Relaxed crystal structures

NpPt (Cmcm), relaxed in r2SCAN:
{"group": "Cmcm", "cell": {"a": 3.874, "b": 10.844, "c": 4.433}, "sites": [["Np", "4c", 0, 0.136, 0.25], ["Pt", "4c", 0, 0.4066, 0.25]]}

NpAs (Fm-3m), relaxed in r2SCAN:
{"group": "Fm-3m", "cell": {"a": 5.937}, "sites": [["Np", "4a", 0, 0, 0], ["As", "4b", 0.5, 0.5, 0.5]]}

NpSb (Fm-3m), relaxed in r2SCAN:
{"group": "Fm-3m", "cell": {"a": 6.356}, "sites": [["Np", "4a", 0, 0, 0], ["Sb", "4b", 0.5, 0.5, 0.5]]}

NpBi (Fm-3m), relaxed in r2SCAN:
{"group": "Fm-3m", "cell": {"a": 6.494}, "sites": [["Np", "4a", 0, 0, 0], ["Bi", "4b", 0.5, 0.5, 0.5]]}

NpN (Fm-3m), relaxed in r2SCAN:
{"group": "Fm-3m", "cell": {"a": 4.965}, "sites": [["Np", "4a", 0, 0, 0], ["N", "4b", 0.5, 0.5, 0.5]]}

NpP (Fm-3m), relaxed in r2SCAN:
{"group": "Fm-3m", "cell": {"a": 5.76}, "sites": [["Np", "4a", 0, 0, 0], ["P", "4b", 0.5, 0.5, 0.5]]}
